Relaxed structures: Pnma CaTiO3(001) on Pnma GdAlO3(100)

1 cell of CaTiO3(001) on 1 of GdAlO3(100), with [100] along [001]; the film is strained by −2.9% and −4.2% in the plane and +2.7% along its normal. The learned potential PET-MAD placed the film on the substrate, for up to three pairs of terminations. DFT then relaxed up to 6 Å on each side of the interface, with the rest of the substrate held and the rest of the film rigid, and the same atoms of each slab alone.

The interface (14 Al, 14 Ca, 14 Gd, 84 O and 14 Ti atoms), relaxed in r2SCAN+rVV10:
140
Lattice="5.2143 0 0 0 7.4027 0 0 0 50.4" pbc="T T F"
O 3.56 0.119 6.765
O 3.559 3.584 6.763
Gd 2.772 5.554 7.445
O 0.436 1.851 7.496
O 4.982 5.552 7.719
Al 5.09 0.094 7.763
Gd 2.644 1.854 7.822
Al 5.089 3.608 7.762
O 1.509 3.995 8.706
O 1.51 7.107 8.707
O 4.163 0.312 9.309
O 4.161 3.387 9.307
Gd 0.113 5.552 10.043
O 2.172 1.851 10.203
Al 2.604 0.015 10.298
Al 2.604 3.687 10.299
O 3.027 5.552 10.38
Gd 5.171 1.851 10.604
O 1.098 4.015 11.417
O 1.098 7.088 11.417
O 3.677 0.315 11.87
O 3.678 3.385 11.868
Gd 2.558 5.552 12.735
Al 0 0 12.95
O 0.397 1.851 12.868
Al 0 3.701 12.95
O 4.817 5.552 13.032
Gd 2.657 1.851 13.165
O 1.489 4.001 14.08
O 1.489 7.103 14.08
O 4.096 0.3 14.459
O 4.096 3.401 14.459
Gd 0.05 5.552 15.374
O 2.21 1.851 15.507
Al 2.607 0 15.589
Al 2.607 3.701 15.589
O 3.004 5.552 15.671
Gd 5.165 1.851 15.804
O 1.118 4.001 16.719
O 1.118 7.103 16.719
O 3.725 0.3 17.098
O 3.725 3.401 17.098
Gd 2.558 5.552 18.013
O 0.397 1.851 18.146
Al 0 0 18.228
Al 0 3.701 18.228
O 4.817 5.552 18.31
Gd 2.657 1.851 18.443
O 1.488 3.996 19.356
O 1.488 7.108 19.356
O 4.097 0.3 19.74
O 4.097 3.401 19.74
Gd 0.047 5.552 20.659
O 2.219 1.851 20.797
Al 2.606 0.001 20.859
Al 2.606 3.701 20.859
O 2.996 5.552 20.928
Gd 5.168 1.851 21.097
O 1.122 3.996 21.997
O 1.122 7.109 21.997
O 3.721 0.287 22.383
O 3.721 3.415 22.383
Gd 2.562 5.552 23.252
O 0.389 1.851 23.408
Al 5.212 3.725 23.529
Al 5.211 7.379 23.529
O 4.803 5.552 23.566
Gd 2.644 1.851 23.674
O 1.5 4.025 24.629
O 1.5 7.079 24.629
O 4.107 0.289 25.039
O 4.107 3.412 25.038
O 2.176 1.851 25.967
Ca 0.053 5.552 26.037
Ti 2.607 0.01 26.201
Ti 2.607 3.692 26.202
Ca 5.139 1.851 26.445
O 2.945 5.552 26.375
O 1.104 3.785 27.423
O 1.104 7.32 27.423
O 3.674 0.373 27.789
O 3.674 3.328 27.789
O 4.841 5.552 28.612
Ca 2.538 5.552 28.765
Ca 2.436 1.851 29.008
Ti 5.13 3.746 28.997
Ti 5.129 7.358 28.997
O 0.132 1.851 29.258
O 1.448 4.048 30.145
O 1.447 7.056 30.146
O 4.082 3.907 30.596
O 4.082 7.197 30.596
O 2.596 1.851 31.277
Ti 2.523 0 31.723
Ca 4.976 1.851 31.733
Ti 2.523 3.701 31.724
Ca 0.072 5.552 31.713
O 2.45 5.552 32.168
O 1.022 0.302 32.903
O 1.021 3.399 32.901
O 3.628 0.302 33.299
O 3.628 3.399 33.299
O 5.057 5.552 34.032
Ti 5.13 -0.001 34.477
Ca 2.368 1.851 34.467
Ti 5.13 3.701 34.478
Ca 2.678 5.552 34.488
O 5.204 1.851 34.923
O 1.418 4.003 35.656
O 1.42 7.101 35.656
O 4.027 4.004 36.054
O 4.027 7.101 36.054
O 2.596 1.851 36.786
Ti 2.523 0 37.231
Ca 4.976 1.851 37.242
Ti 2.523 3.701 37.232
Ca 0.072 5.552 37.221
O 2.45 5.552 37.677
O 1.022 0.302 38.411
O 1.021 3.399 38.409
O 3.632 0.32 38.801
O 3.631 3.382 38.802
O 5.063 5.553 39.556
Ca 2.647 5.553 39.949
Ti 5.064 0.002 40.005
Ca 2.362 1.849 39.988
Ti 5.065 3.698 40.005
O 0.06 1.851 40.425
O 1.477 3.972 41.12
O 1.476 7.13 41.122
O 4.02 3.923 41.539
O 4.018 7.186 41.537
Ca 4.981 1.855 42.707
Ti 2.277 3.764 42.745
Ti 2.276 7.345 42.747
O 2.699 1.854 42.779
Ca 5.005 5.556 42.879
O 2.744 5.555 43.3
O 0.781 0.063 43.675
O 0.782 3.645 43.674

The strained slab of Pnma CaTiO3(001) alone (14 Ca, 42 O and 14 Ti atoms), relaxed in r2SCAN+rVV10:
70
Lattice="5.2143 0 0 0 7.4027 0 0 0 32" pbc="T T F"
O 4.256 3.761 6.803
O 4.256 7.346 6.804
O 2.28 1.852 7.179
Ca 0.028 1.852 7.605
Ti 2.761 0.065 7.727
Ti 2.761 3.639 7.727
O 2.351 5.553 7.717
Ca 0.056 5.553 7.773
O 1.02 0.211 8.935
O 1.021 3.493 8.935
O 3.563 0.287 9.352
O 3.564 3.415 9.351
O 4.961 5.553 10.046
Ca 2.377 1.852 10.521
Ti 5.181 3.707 10.477
Ca 2.663 5.552 10.468
Ti 5.181 7.399 10.476
O 5.194 1.851 10.918
O 1.406 4.029 11.668
O 1.406 7.075 11.668
O 4.014 4.001 12.069
O 4.014 7.104 12.07
O 2.601 1.851 12.797
Ti 2.528 0 13.242
Ti 2.528 3.701 13.243
Ca 0.077 5.552 13.232
Ca 4.981 1.85 13.253
O 2.455 5.552 13.688
O 1.026 0.302 14.422
O 1.026 3.399 14.42
O 3.633 0.302 14.819
O 3.633 3.399 14.818
O 5.062 5.552 15.551
Ti 5.135 -0.001 15.997
Ca 2.373 1.851 15.987
Ti 5.135 3.701 15.998
Ca 2.683 5.552 16.007
O 5.209 1.851 16.442
O 1.423 4.003 17.175
O 1.425 7.101 17.176
O 4.032 4.003 17.573
O 4.032 7.101 17.573
O 2.601 1.851 18.305
Ca 0.077 5.552 18.741
Ti 2.528 0 18.751
Ca 4.981 1.85 18.761
Ti 2.528 3.701 18.752
O 2.455 5.552 19.197
O 1.026 0.302 19.931
O 1.026 3.399 19.929
O 3.637 0.32 20.321
O 3.636 3.382 20.322
O 5.068 5.552 21.076
Ti 5.069 0.002 21.525
Ca 2.367 1.849 21.508
Ti 5.07 3.698 21.525
Ca 2.652 5.553 21.469
O 0.065 1.851 21.944
O 1.482 3.972 22.639
O 1.48 7.13 22.642
O 4.025 3.923 23.059
O 4.023 7.186 23.057
Ca 4.987 1.855 24.226
O 2.704 1.853 24.299
Ti 2.282 3.764 24.265
Ti 2.281 7.345 24.267
Ca 5.01 5.556 24.398
O 2.749 5.555 24.819
O 0.786 0.063 25.195
O 0.787 3.645 25.193
